Relaxed structures from a DFT study of randomly placed Sc atoms on Al sites in Al3Sc (Pm-3m); 2.9 per 100 lattice sites, or 4% of the Al sites

They can include metastable forms, forms that only their symmetry keeps from distorting, and reference structures, such as a clean host or a free molecule. Many lattices were held, and may come from another functional. Learned potentials proposed many of the starting structures, and made any amorphous part.

A periodic cell (150 Al and 58 Sc atoms), relaxed in PBEsol with the lattice free:
208
Lattice="-0.0031 8.1984 -12.2889 0.0023 12.3022 8.1958 16.3791 0.0003 0.0042" pbc="T T T"
Sc 0.004 8.2 -12.281
Sc 4.101 8.203 -12.283
Al 2.052 8.206 -10.238
Al 6.147 8.203 -10.241
Al 10.227 8.204 -10.239
Al 14.317 8.208 -10.238
Al -0.003 10.238 -10.239
Al 4.095 10.24 -10.24
Al 8.185 10.243 -10.238
Al 12.279 10.244 -10.235
Al 2.062 6.159 -8.197
Al 6.149 6.156 -8.19
Al 10.227 6.158 -8.196
Al 14.305 6.171 -8.184
Sc -0.002 8.186 -8.201
Sc 4.104 8.194 -8.197
Sc 8.187 8.197 -8.193
Sc 12.267 8.2 -8.193
Al 2.05 10.231 -8.197
Al 6.148 10.238 -8.194
Al 10.229 10.238 -8.191
Al 14.322 10.233 -8.196
Sc 4.109 12.276 -8.197
Sc 8.188 12.283 -8.19
Sc 12.267 12.283 -8.187
Sc 16.375 12.278 -8.186
Al 2.078 14.317 -8.163
Al 6.149 14.338 -8.182
Al 10.207 14.318 -8.18
Al 14.318 14.327 -8.175
Al 2.052 8.191 -6.155
Al 6.149 8.19 -6.15
Al 4.105 10.226 -6.164
Al 16.373 10.212 -6.174
Al 2.067 12.251 -6.152
Al 6.16 12.289 -6.161
Al 14.3 12.269 -6.16
Al 6.161 16.405 -6.155
Al 14.291 16.403 -6.179
Al 2.069 4.121 -6.132
Al 6.149 4.114 -6.143
Al 10.223 4.12 -6.139
Al 14.31 4.135 -6.127
Al 4.106 6.154 -6.146
Al 8.185 6.152 -6.147
Al 12.273 6.152 -6.144
Al 16.374 6.168 -6.123
Al 10.228 8.195 -6.146
Al 14.319 8.191 -6.146
Al 8.195 10.238 -6.146
Al 12.264 10.235 -6.145
Al 10.223 12.288 -6.142
Al 4.138 14.346 -6.149
Al 8.188 14.345 -6.144
Al 12.27 14.335 -6.135
Al 16.343 14.325 -6.111
Al 2.087 16.443 -6.136
Al 10.218 16.403 -6.128
Sc 16.322 12.187 -4.164
Sc 16.319 16.526 -4.165
Sc 0.002 4.104 -4.095
Sc 4.107 4.108 -4.094
Sc 8.184 4.108 -4.091
Sc 12.273 4.101 -4.084
Al 6.145 6.146 -4.103
Al 10.226 6.148 -4.095
Al 14.327 6.149 -4.089
Al 2.055 6.151 -4.095
Sc 0.002 8.194 -4.111
Sc 4.105 8.197 -4.111
Sc 8.188 8.189 -4.11
Sc 12.27 8.177 -4.108
Al 2.062 10.238 -4.067
Al 6.166 10.226 -4.092
Al 10.233 10.242 -4.061
Al 14.294 10.216 -4.081
Sc 4.171 12.237 -4.12
Sc 8.184 12.3 -4.108
Sc 12.265 12.297 -4.113
Sc 2.058 14.351 -4.114
Al 6.14 14.355 -4.101
Al 10.223 14.355 -4.093
Al 14.326 14.354 -4.129
Sc 8.183 16.409 -4.098
Sc 12.264 16.413 -4.1
Sc 4.175 16.469 -4.109
Al 2.066 18.466 -4.099
Al 6.165 18.479 -4.097
Al 10.23 18.462 -4.093
Al 14.292 18.491 -4.116
Al 0.005 6.123 -2.07
Al 4.098 6.135 -2.059
Al 8.185 6.134 -2.057
Al 12.279 6.122 -2.065
Al 6.148 8.187 -2.074
Al 2.048 12.31 -2.067
Al 6.157 12.301 -2.063
Al 4.104 14.367 -2.06
Al 8.191 14.37 -2.058
Al 12.293 14.382 -2.07
Sc 16.349 14.401 -2.057
Al 2.047 16.427 -2.073
Al 10.225 16.419 -2.054
Al 0.003 2.066 -2.029
Al 4.104 2.06 -2.038
Al 8.179 2.059 -2.037
Al 12.282 2.068 -2.026
Al 2.059 4.096 -2.047
Al 6.141 4.091 -2.043
Al 10.225 4.098 -2.043
Al 14.333 4.09 -2.04
Al 2.064 8.162 -2.045
Al 10.222 8.171 -2.045
Al 14.323 8.179 -2.043
Al 4.106 10.241 -2.038
Al 8.185 10.247 -2.048
Al 12.316 10.245 -2.027
Al 16.348 10.232 -2.02
Al 10.222 12.324 -2.05
Al 14.316 12.274 -2.045
Al 6.157 16.419 -2.038
Al 14.315 16.466 -2.04
Al -0.001 18.457 -2.038
Al 4.097 18.461 -2.038
Al 8.193 18.46 -2.046
Al 12.273 18.466 -2.047
Sc 8.189 0.01 0.005
Sc 12.269 0.022 0.007
Al 2.056 2.049 0.008
Al 6.144 2.05 0.004
Al 14.331 2.046 0.005
Al 10.226 2.052 0.009
Sc 0.006 4.089 0.005
Sc 4.102 4.091 0.007
Sc 8.186 4.092 0.006
Sc 12.275 4.093 0.007
Al 2.075 6.12 -0.004
Al 6.143 6.109 0.005
Al 10.21 6.12 0.002
Al 14.332 6.096 0.009
Sc 0.006 8.058 0.001
Sc 4.165 8.141 0.002
Sc 8.132 8.139 0.001
Sc 12.274 8.062 0.005
Sc 2.031 10.24 0.01
Al 6.158 10.245 0.01
Sc 10.257 10.249 -0.003
Sc 4.183 12.346 0.017
Sc 8.135 12.36 0.005
Sc 12.266 12.43 0.004
Sc 16.371 12.378 0.045
Al 2.07 14.377 -0.017
Al 6.15 14.394 -0.002
Al 10.211 14.383 -0.006
Al 14.328 14.415 0.035
Sc 4.117 16.419 0.014
Sc 8.191 16.413 0.005
Sc 12.26 16.421 0.006
Sc 14.326 10.229 0.146
Sc 16.372 16.477 0.074
Al 2.08 8.17 2.045
Al 10.205 8.177 2.044
Al 2.091 12.328 2.047
Al 10.207 12.324 2.044
Al 2.058 4.076 2.057
Al 6.146 4.087 2.055
Al 10.227 4.075 2.059
Al 14.33 4.069 2.058
Al 0.015 6.097 2.071
Al 4.109 6.126 2.066
Al 8.183 6.127 2.067
Al 12.268 6.098 2.07
Al 14.329 8.102 2.086
Al 6.151 8.194 2.08
Al 0.066 10.233 2.073
Al 4.115 10.249 2.053
Al 8.188 10.252 2.052
Al 12.212 10.254 2.067
Al 6.155 12.308 2.085
Al 14.31 12.391 2.082
Al 0.017 14.403 2.061
Al 4.11 14.373 2.067
Al 8.184 14.373 2.067
Al 12.265 14.402 2.069
Sc 14.326 10.257 4.001
Sc 0.068 8.119 4.129
Sc 12.205 8.123 4.115
Sc 4.117 8.205 4.104
Sc 8.193 8.199 4.112
Al 2.063 10.261 4.083
Al 6.156 10.258 4.089
Al 10.231 10.257 4.085
Sc 4.112 12.316 4.115
Sc 8.19 12.311 4.121
Sc 0.069 12.396 4.113
Sc 12.211 12.387 4.129
Al 2.082 14.382 4.113
Al 6.148 14.364 4.114
Al 10.21 14.38 4.113
Al 14.329 14.367 4.12
Al 0.004 10.304 6.102
Al 4.122 10.278 6.139
Al 12.27 10.265 6.134
Al 14.329 12.318 6.133
Al 8.189 10.262 6.155
Al 2.067 12.321 6.158
Al 6.151 12.318 6.156
Al 10.222 12.313 6.168

A periodic cell (150 Al and 58 Sc atoms), relaxed in PBEsol with the lattice free:
208
Lattice="-12.2895 -8.1956 -4.1031 -8.193 4.1061 12.2929 -4.1032 12.2967 -8.1925" pbc="T T T"
Al -14.347 4.105 -10.253
Al -12.316 6.178 -10.224
Sc -16.347 4.109 -8.259
Al -14.341 2.033 -8.216
Sc -12.302 4.102 -8.201
Al -14.347 6.153 -8.194
Al -10.243 6.157 -8.171
Al -6.147 10.262 -8.2
Sc -12.346 8.197 -8.138
Sc -8.134 8.188 -8.14
Al -12.278 -2.052 -6.156
Sc -14.335 -0.003 -6.161
Al -16.378 2.041 -6.154
Sc -18.44 4.068 -6.161
Al -10.244 8.199 -6.156
Al -8.194 10.247 -6.152
Al -4.098 10.246 -6.164
Al -10.275 0.011 -6.132
Al -12.28 2.049 -6.144
Al -8.198 2.07 -6.132
Al -14.352 4.083 -6.149
Al -10.253 4.104 -6.143
Al -12.292 6.14 -6.138
Al -8.192 6.131 -6.138
Al -16.392 6.151 -6.141
Al -14.361 8.207 -6.132
Al -6.149 8.2 -6.147
Al -6.16 12.313 -6.134
Sc -4.153 8.181 -4.158
Sc -8.271 12.31 -4.154
Sc -12.291 -4.104 -4.102
Al -14.341 -2.051 -4.097
Al -10.242 -2.055 -4.107
Sc -8.208 0.013 -4.109
Al -14.333 2.029 -4.099
Al -18.436 2.051 -4.085
Al -10.241 2.075 -4.1
Al -6.149 2.055 -4.092
Sc -12.299 4.117 -4.091
Sc -8.195 4.104 -4.097
Sc -4.106 4.091 -4.101
Al -10.241 6.148 -4.101
Al -6.154 6.13 -4.092
Al -18.454 6.153 -4.109
Al -14.335 6.172 -4.097
Sc -16.384 8.212 -4.098
Sc -12.283 8.191 -4.103
Sc -8.195 8.18 -4.109
Al -10.244 10.222 -4.096
Al -14.332 10.258 -4.086
Al -6.163 10.257 -4.12
Sc -16.442 -0.023 -4.046
Sc -12.234 -0.003 -4.036
Sc -16.325 4.108 -4.036
Al -12.306 -6.133 -2.06
Al -14.346 -4.102 -2.053
Al -10.235 -4.086 -2.051
Al -12.301 -2.075 -2.058
Al -8.201 -2.065 -2.071
Al -14.356 -0.001 -2.078
Al -6.123 -0.014 -2.072
Al -12.29 2.072 -2.06
Al -8.189 2.068 -2.062
Al -18.469 4.096 -2.081
Al -10.222 4.11 -2.066
Al -6.147 4.107 -2.05
Al -8.195 6.146 -2.052
Al -4.121 6.145 -2.052
Al -16.411 6.186 -2.054
Al -12.291 6.17 -2.059
Al -18.449 8.225 -2.055
Al -14.332 8.206 -2.052
Al -10.237 8.197 -2.051
Al -6.141 8.212 -2.052
Al -8.219 10.236 -2.064
Al -16.394 -2.069 -2.05
Al -10.218 -0.008 -2.031
Al -16.4 2.034 -2.046
Al -4.099 2.052 -2.049
Al -14.323 4.102 -2.029
Al -2.057 4.121 -2.049
Sc -20.514 6.168 -2.029
Al -16.39 10.23 -2.049
Al -12.295 10.228 -2.046
Al -10.237 12.298 -2.035
Al -8.21 14.348 -2.032
Sc -12.349 -0.002 -0.075
Sc -8.13 0.009 -0.066
Sc -16.443 4.11 -0.071
Sc -12.235 4.12 -0.059
Al -14.342 -6.144 -0.018
Sc -16.396 -4.087 -0.001
Sc -12.285 -4.099 -0.017
Al -14.345 -2.066 -0.007
Al -6.123 -2.063 0.01
Al -10.249 -2.032 -0.015
Sc -16.378 -0.015 -0.015
Sc -4.095 0.017 0.014
Sc -0.021 0.013 0.009
Al -18.429 2.022 0.003
Al -10.232 2.044 -0.018
Al -14.35 2.076 -0.004
Al -6.142 2.072 -0.008
Al -2.058 2.06 -0.006
Sc -8.198 4.113 -0.005
Sc -4.104 4.096 0.001
Al -6.16 6.133 0.001
Al -22.545 6.16 0.015
Al -18.45 6.18 0.021
Al -14.337 6.154 -0.011
Al -10.231 6.169 -0.005
Sc -16.375 8.21 0
Sc -12.287 8.199 -0.002
Sc -8.194 8.191 0.003
Al -14.322 10.237 0.005
Al -10.265 10.225 0.006
Al -18.418 10.268 -0.008
Sc -8.261 12.247 0.011
Sc -12.306 12.298 -0.007
Al -10.26 14.372 -0.009
Sc -20.478 4.04 0.063
Sc -20.494 8.274 0.057
Al -14.325 -4.094 2.036
Al -16.393 -2.029 2.026
Al -12.306 -2.037 2.04
Al -18.427 0.009 2.042
Al -14.329 0.027 2.047
Sc -10.241 0.015 2.042
Al -6.17 0.003 2.026
Al -20.487 2.018 2.049
Al -16.392 2.054 2.045
Al -12.297 2.062 2.05
Al -8.177 2.053 2.044
Al -4.099 2.077 2.042
Al -18.394 4.098 2.035
Al -10.251 4.088 2.048
Al -6.157 4.098 2.046
Al -20.488 6.173 2.025
Al -16.412 6.159 2.048
Al -12.269 6.152 2.05
Al -8.197 6.155 2.048
Sc -18.428 12.301 2.049
Al -14.345 12.308 2.049
Al -8.176 -2.031 2.055
Al -22.546 4.096 2.056
Sc -14.347 4.111 2.051
Al -18.419 8.229 2.06
Al -14.338 8.184 2.055
Al -10.25 8.191 2.052
Al -6.166 8.185 2.064
Al -12.285 10.245 2.052
Al -8.204 10.235 2.064
Al -16.358 10.258 2.051
Al -10.261 12.28 2.074
Al -12.278 14.36 2.056
Sc -16.398 -4.023 4.036
Sc -20.413 4.105 4.019
Al -18.453 -2.032 4.084
Al -14.331 -2.048 4.089
Sc -20.488 -0.006 4.087
Sc -16.379 -0.014 4.107
Al -18.431 2.025 4.09
Al -10.231 2.049 4.107
Al -14.35 2.079 4.111
Al -6.154 2.089 4.095
Sc -8.205 4.12 4.097
Al -18.438 6.187 4.108
Al -14.343 6.151 4.122
Al -10.235 6.17 4.097
Al -6.153 6.153 4.101
Sc -16.385 8.208 4.112
Sc -12.287 8.2 4.102
Sc -8.199 8.196 4.098
Al -14.329 10.233 4.093
Al -10.258 10.235 4.098
Sc -12.312 12.289 4.106
Sc -12.339 0.005 4.167
Sc -8.122 0.009 4.153
Sc -16.453 4.114 4.168
Sc -12.239 4.124 4.162
Al -18.449 -4.069 6.145
Al -16.39 -2.065 6.136
Al -20.489 -2.04 6.143
Al -18.461 0.014 6.127
Al -10.213 0.006 6.122
Al -16.389 2.051 6.15
Al -14.343 4.104 6.148
Al -6.161 4.112 6.14
Al -8.202 6.159 6.145
Al -10.243 8.206 6.15
Al -12.296 10.232 6.14
Al -14.348 0.027 6.171
Al -12.288 2.074 6.158
Al -8.187 2.076 6.159
Al -10.225 4.112 6.163
Al -12.293 6.17 6.158
Al -14.341 8.19 6.152
Sc -16.444 -0.008 8.132
Sc -12.215 0.005 8.129
Al -18.463 -2.043 8.185
Al -14.337 2.053 8.188
Al -10.228 2.077 8.206
Sc -12.283 4.126 8.187
Sc -8.207 4.124 8.196
Al -10.246 6.162 8.207
Al -10.243 10.249 8.178
Al -12.266 2.058 10.24
Al -10.248 4.101 10.248

A periodic cell (150 Al and 58 Sc atoms), relaxed in PBEsol with the lattice free:
208
Lattice="-4.0954 12.295 -0.002 -0.0032 0.0017 -16.373 -16.3991 -4.1042 -0.0028" pbc="T T T"
Al -14.345 -2.075 -16.36
Al -10.279 -2.089 -16.365
Sc -8.182 -0.131 -16.369
Sc -4.082 -0.021 -16.371
Al -10.239 2.062 -16.371
Al -18.492 6.149 -16.372
Al -14.323 6.157 -16.368
Al -2.056 6.162 -16.351
Sc -16.427 -0.068 -16.319
Sc -12.309 0.03 -16.32
Al -14.37 2.062 -16.32
Sc -16.411 4.178 -16.321
Sc -16.408 8.119 -16.33
Al -16.415 -2.088 -14.325
Al -12.297 -2.079 -14.341
Al -14.361 -0.054 -14.308
Al -10.229 -0.047 -14.319
Al -6.142 -0.021 -14.314
Al -2.06 -0.01 -14.321
Al -16.449 2.048 -14.328
Sc -8.212 2.046 -14.347
Al -4.138 2.042 -14.324
Al -12.237 2.069 -14.312
Al -18.483 4.102 -14.328
Al -14.333 4.137 -14.311
Al -10.233 4.146 -14.337
Al -6.141 4.118 -14.312
Al -2.084 4.094 -14.326
Al -16.407 6.158 -14.301
Al -12.281 6.167 -14.335
Al -8.183 6.174 -14.309
Al -4.103 6.154 -14.323
Al -18.476 8.186 -14.323
Al -14.338 8.186 -14.318
Al -10.231 8.202 -14.323
Al -6.139 8.206 -14.32
Al -12.29 10.215 -14.305
Al -8.191 10.238 -14.323
Al -4.118 10.249 -14.322
Al -14.369 -2.059 -12.26
Sc -16.475 -0.067 -12.285
Sc -12.253 -0.077 -12.276
Sc -4.087 -0.01 -12.273
Sc -0.019 -0.002 -12.271
Sc -14.346 2.038 -12.325
Al -6.146 2.048 -12.277
Al -2.074 2.029 -12.269
Sc -4.088 4.108 -12.268
Sc -16.462 4.153 -12.285
Sc -12.24 4.169 -12.273
Al -14.352 6.145 -12.262
Al -18.48 6.16 -12.278
Al -10.229 6.18 -12.277
Al -6.127 6.16 -12.27
Al -2.053 6.153 -12.273
Sc -16.413 8.187 -12.285
Sc -12.285 8.187 -12.275
Sc -8.179 8.199 -12.275
Sc -4.098 8.198 -12.272
Al -10.221 10.23 -12.267
Al -6.148 10.241 -12.278
Al -10.242 -2.09 -12.24
Sc -8.189 -0.066 -12.228
Al -10.235 2.047 -12.241
Sc -8.191 4.164 -12.229
Al -14.377 -0.018 -10.258
Al -16.418 2.048 -10.251
Al -12.282 2.065 -10.257
Al -8.179 2.058 -10.254
Al -14.355 4.106 -10.253
Al -16.42 -2.064 -10.225
Al -12.33 -2.075 -10.206
Al -10.245 0.02 -10.205
Al -6.122 0 -10.238
Al -2.057 -0.003 -10.226
Al -4.104 2.048 -10.233
Al -18.465 4.092 -10.224
Al -10.238 4.104 -10.217
Al -6.128 4.104 -10.228
Al -2.06 4.096 -10.219
Al -16.408 6.145 -10.235
Al -12.297 6.15 -10.23
Al -8.179 6.163 -10.216
Al -4.099 6.151 -10.226
Al -18.471 8.186 -10.241
Al -14.353 8.18 -10.213
Al -10.223 8.199 -10.239
Al -6.143 8.198 -10.228
Al -12.27 10.222 -10.205
Al -8.182 10.241 -10.233
Al -4.113 10.246 -10.231
Al -14.368 -2.054 -8.203
Sc -10.255 -2.04 -8.165
Sc -16.412 -0.008 -8.185
Sc -4.095 -0.002 -8.188
Sc -12.369 0.062 -8.187
Sc -8.124 0.063 -8.186
Al -10.249 2.05 -8.202
Al -2.058 2.047 -8.188
Al -14.374 2.07 -8.22
Al -6.116 2.068 -8.188
Sc -16.409 4.101 -8.188
Sc -12.294 4.106 -8.193
Sc -8.183 4.089 -8.186
Sc -4.095 4.101 -8.188
Al -18.48 6.125 -8.195
Al -10.217 6.133 -8.182
Al -6.141 6.15 -8.189
Al -14.35 6.152 -8.208
Al -2.059 6.151 -8.199
Sc -16.47 8.138 -8.184
Sc -12.229 8.136 -8.188
Sc -8.192 8.2 -8.189
Sc -4.108 8.193 -8.189
Al -10.233 10.244 -8.19
Al -6.15 10.243 -8.187
Sc -4.109 12.289 -8.191
Al -16.417 -2.072 -6.158
Al -12.347 -2.059 -6.151
Al -14.375 0.002 -6.153
Al -10.239 0.038 -6.166
Al -12.303 2.081 -6.153
Al -18.472 4.085 -6.155
Al -14.341 4.099 -6.156
Al -2.066 4.101 -6.153
Al -16.407 6.13 -6.173
Al -8.184 6.16 -6.157
Al -14.327 8.164 -6.165
Al -12.266 10.227 -6.167
Al -6.115 0.001 -6.137
Al -2.056 -0.004 -6.149
Al -4.101 2.048 -6.141
Al -16.412 2.052 -6.14
Al -8.18 2.062 -6.119
Al -10.248 4.104 -6.148
Al -6.128 4.103 -6.147
Al -12.283 6.137 -6.14
Al -4.093 6.149 -6.145
Al -18.487 8.182 -6.147
Al -10.222 8.193 -6.136
Al -6.146 8.197 -6.149
Al -8.18 10.24 -6.144
Al -4.119 10.242 -6.149
Sc -16.424 -0.056 -4.156
Sc -12.312 0.051 -4.166
Sc -16.404 4.16 -4.152
Sc -16.41 8.112 -4.158
Al -14.353 -2.066 -4.125
Al -10.26 -2.07 -4.146
Sc -8.175 -0.054 -4.146
Sc -4.083 -0.01 -4.102
Sc -0.027 -0.003 -4.097
Al -6.14 2.049 -4.092
Al -2.066 2.039 -4.102
Al -18.446 2.052 -4.106
Al -14.376 2.065 -4.121
Al -10.226 2.06 -4.115
Sc -12.293 4.103 -4.105
Sc -4.092 4.1 -4.105
Sc -8.189 4.161 -4.144
Al -18.49 6.141 -4.105
Al -14.32 6.143 -4.11
Al -10.246 6.156 -4.1
Al -6.128 6.157 -4.101
Sc -12.274 8.191 -4.102
Sc -8.182 8.195 -4.101
Sc -4.109 8.201 -4.102
Al -10.216 10.231 -4.107
Al -6.149 10.241 -4.098
Al -16.396 -2.055 -2.052
Sc -12.307 -2.061 -2.068
Al -14.356 -0.01 -2.055
Al -10.257 -0.015 -2.065
Al -6.134 -0.025 -2.056
Al -2.059 -0.006 -2.052
Al -12.294 2.045 -2.052
Al -18.451 4.104 -2.051
Al -14.355 4.116 -2.052
Al -10.238 4.132 -2.059
Al -6.14 4.113 -2.058
Al -16.402 6.143 -2.056
Al -12.303 6.153 -2.057
Al -8.193 6.169 -2.071
Al -4.083 6.15 -2.053
Al -18.453 8.173 -2.06
Al -14.352 8.179 -2.062
Al -10.231 8.2 -2.059
Al -6.14 8.201 -2.055
Al -12.311 10.222 -2.075
Al -8.186 10.238 -2.055
Al -4.094 10.247 -2.052
Sc -8.216 2.041 -2.02
Al -4.115 2.043 -2.049
Sc -16.379 2.055 -2.031
Al -2.048 4.084 -2.049
Sc -0.022 -0.006 -0.004
Al -6.143 2.039 -0.002
Al -2.071 2.034 0
Sc -12.298 4.12 -0.01
Sc -4.093 4.106 0
Sc -8.185 4.227 -0.003
Al -10.259 6.175 -0.011
Al -6.114 6.169 -0.002
Sc -12.281 8.205 -0.006
Sc -8.18 8.185 -0.002
Sc -4.109 8.204 0
Al -10.203 10.218 -0.002
Al -6.147 10.238 -0.004
